Relaxed crystal structures

NaSbO3 (Pnma), relaxed in PBE:
{"group": "Pnma", "cell": {"a": 5.541, "b": 7.8, "c": 5.479}, "sites": [["Na", "4c", 0.0388, 0.25, 0.9921], ["Sb", "4b", 0, 0, 0.5], ["O", "4c", 0.4744, 0.25, 0.09], ["O", "8d", 0.2957, 0.0463, 0.7017]]}

NaSbO2 (P21/c), relaxed in PBE:
{"group": "P2_1/c", "cell": {"a": 10.28, "b": 6.499, "c": 4.993, "beta": 91.71}, "sites": [["Na", "4e", 0.0845, 0.086, 0.7499], ["Sb", "4e", 0.2925, 0.9403, 0.2393], ["O", "4e", 0.1221, 0.0574, 0.2693], ["O", "4e", 0.2624, 0.8558, 0.8502]]}

NaSbO3 (Fd-3m), relaxed in PBE:
{"group": "Fd-3m", "origin": 2, "cell": {"a": 10.391}, "sites": [["Na", "16d", 0.5, 0.5, 0.5], ["Sb", "16c", 0, 0, 0], ["O", "48f", 0.3278, 0.125, 0.125]]}

Na3SbO3 (P-3), relaxed in PBE:
{"group": "P-3", "cell": {"a": 6.785, "c": 6.423}, "sites": [["Na", "6g", 0.7355, 0.0944, 0.1656], ["Sb", "2d", "1/3", "2/3", 0.3518], ["O", "6g", 0.3042, 0.904, 0.2016]]}

NaSbO2 (Pca21), relaxed in PBE:
{"group": "Pca2_1", "cell": {"a": 6.507, "b": 10.236, "c": 5.002}, "sites": [["Na", "4a", 0.0863, 0.0846, 0.745], ["Sb", "4a", 0.9398, 0.2931, 0.2234], ["O", "4a", 0.0577, 0.1224, 0.2651], ["O", "4a", 0.8555, 0.2621, 0.8374]]}

NaSbO2 (I-4), relaxed in PBE:
{"group": "I-4", "cell": {"a": 10.632, "c": 6.5}, "sites": [["Na", "8g", 0.353, 0.9546, 0.5886], ["Sb", "8g", 0.2098, 0.9295, 0.1102], ["O", "8g", 0.3546, 0.956, -0.058], ["O", "8g", 0.1401, 0.105, 0.119]]}
